Relaxed surfaces of Al2TiRh3 (Cmmm)

Miller indices refer to the conventional cell with roughly a = 5.9 Å, b = 6.3 Å, c = 9.0 Å. A slab's termination, or an adsorbate's site, needn't be the most stable one. Unless it was free, the lattice is the bulk crystal's, which may come from another functional.

A (001) slab (8 Al, 12 Rh and 4 Ti atoms), relaxed in RPBE:
24
Lattice="5.9816 0 0 0 6.3523 0 0 0 23.7587" pbc="T T F"
Al 0 0 7.462
Al 2.991 0 7.534
Rh 1.491 1.555 8.844
Rh 4.49 1.555 8.844
Rh 1.491 4.797 8.844
Rh 4.49 4.797 8.844
Ti 2.991 3.176 10.247
Ti 0 0 10.289
Al 0 3.176 10.291
Al 2.991 0 10.36
Rh 1.495 1.588 11.879
Rh 4.486 1.588 11.879
Rh 1.495 4.764 11.879
Rh 4.486 4.764 11.879
Al 0 3.176 13.399
Ti 0 0 13.511
Al 2.991 0 13.468
Ti 2.991 3.176 13.469
Rh 1.5 1.621 14.914
Rh 4.482 1.621 14.914
Rh 1.5 4.731 14.914
Rh 4.482 4.731 14.914
Al 0 3.176 16.225
Al 2.991 3.176 16.297

A (001) slab with CO added as an adsorbate (8 Al, 1 C, 1 O, 12 Rh and 4 Ti atoms), relaxed in RPBE with the first 14 atoms held:
26
Lattice="5.9816 0 0 0 6.3523 0 0 0 23.7587" pbc="T T F"
Al 0 0 6.212
Al 2.991 0 6.284
Rh 1.491 1.555 7.594
Rh 4.49 1.555 7.594
Rh 1.491 4.797 7.594
Rh 4.49 4.797 7.594
Ti 0 0 9.039
Al 0 3.176 9.041
Ti 2.991 3.176 8.997
Al 2.991 0 9.11
Rh 1.495 1.588 10.629
Rh 4.486 1.588 10.629
Rh 1.495 4.764 10.629
Rh 4.486 4.764 10.629
Al 0.012 3.176 12.129
Al 2.99 0 12.157
Ti 5.948 0 12.217
Ti 2.991 3.176 12.197
Rh 4.466 1.618 13.628
Rh 4.466 4.734 13.628
Rh 1.474 1.448 13.808
Rh 1.474 4.904 13.809
Al 5.95 3.176 14.918
Al 3.01 3.176 14.987
C 1.425 0 15.319
O 1.437 0 16.499

A (001) slab with CO added as an adsorbate (8 Al, 1 C, 1 O, 12 Rh and 4 Ti atoms), relaxed in RPBE with the first 14 atoms held:
26
Lattice="5.9816 0 0 0 6.3523 0 0 0 23.7587" pbc="T T F"
Al 0 0 6.212
Al 2.991 0 6.284
Rh 1.491 1.555 7.594
Rh 4.49 1.555 7.594
Rh 1.491 4.797 7.594
Rh 4.49 4.797 7.594
Ti 0 0 9.039
Al 0 3.176 9.041
Ti 2.991 3.176 8.997
Al 2.991 0 9.11
Rh 1.495 1.588 10.629
Rh 4.486 1.588 10.629
Rh 1.495 4.764 10.629
Rh 4.486 4.764 10.629
Al 2.991 0 12.234
Al 0 3.176 12.152
Ti 2.991 3.176 12.219
Ti 0 0 12.271
Rh 1.49 1.641 13.666
Rh 4.491 1.641 13.665
Rh 1.49 4.711 13.666
Rh 4.492 4.711 13.666
Al 2.991 3.177 15.042
Al 0 3.177 15.053
C 5.98 3.142 17.077
O 0 3.116 18.232
